Relaxed crystal structures

K3VMo3O13·2H2O (C2/m), relaxed in r2SCAN:
{"group": "C2/m", "cell": {"a": 14.713, "b": 12.765, "c": 9.294, "beta": 128.58}, "sites": [["K", "2a", 0, 0, 0], ["K", "2d", 0, 0.5, 0.5], ["K", "8j", 0.2143, 0.1943, 0.2712], ["V", "4i", 0.117, 0, 0.4932], ["Mo", "4i", 0.2716, 0, 0.9637], ["Mo", "8j", 0.066, 0.1763, 0.7276], ["O", "4i", 0.059, 0, 0.6931], ["O", "4i", 0.1517, 0, 0.3591], ["O", "4i", 0.2359, 0, 0.1101], ["O", "4i", 0.2507, 0, 0.7099], ["O", "4i", 0.4202, 0, 0.105], ["O", "8j", 0.0387, 0.1754, 0.8827], ["O", "8j", 0.0796, 0.306, 0.6946], ["O", "8j", 0.087, 0.1451, 0.4971], ["O", "8j", 0.1321, 0.3637, 0.3552], ["O", "8j", 0.2273, 0.1418, 0.8831], ["H", "8j", 0.0491, 0.3743, 0.2664], ["H", "8j", 0.1655, 0.4157, 0.3229]]}

K3VO4 (Pnma), relaxed in r2SCAN:
{"group": "Pnma", "cell": {"a": 11.392, "b": 8.262, "c": 6.164}, "sites": [["K", "4c", 0.4339, 0.25, 0.8597], ["K", "8d", 0.3507, 1.0098, 0.2935], ["V", "4c", 0.1102, 0.25, 0.2146], ["O", "4c", 0.2336, 0.25, 0.0546], ["O", "4c", -0.0123, 0.25, 0.0512], ["O", "8d", 0.1101, 0.0803, 0.3737]]}

K3VO4·2H2O (I-42d), relaxed in r2SCAN:
{"group": "I-42d", "cell": {"a": 10.409, "c": 6.981}, "sites": [["V", "4a", 0, 0, 0], ["K", "4b", 0, 0, 0.5], ["K", "8d", 0.2163, 0.25, 0.125], ["O", "8d", 0.5585, 0.25, 0.125], ["O", "16e", 0.8883, 0.0748, 0.1429], ["H", "16e", 0.5021, 0.2033, 0.0303]]}

K3VO4·3H2O (R3), relaxed in r2SCAN:
{"group": "R3", "cell": {"a": 6.602, "c": 18.596}, "sites": [["V", "3a", 0, 0, 0], ["K", "3a", 0, 0, 0.3867], ["K", "3a", 0, 0, 0.6062], ["K", "3a", 0, 0, 0.8256], ["O", "3a", 0, 0, 0.0934], ["O", "9b", 0.2157, 0.2661, 0.97], ["O", "9b", 0.275, 0.3502, 0.172], ["H", "9b", 0.1636, 0.2123, 0.1425], ["H", "9b", 0.2885, 0.289, 0.2191]]}
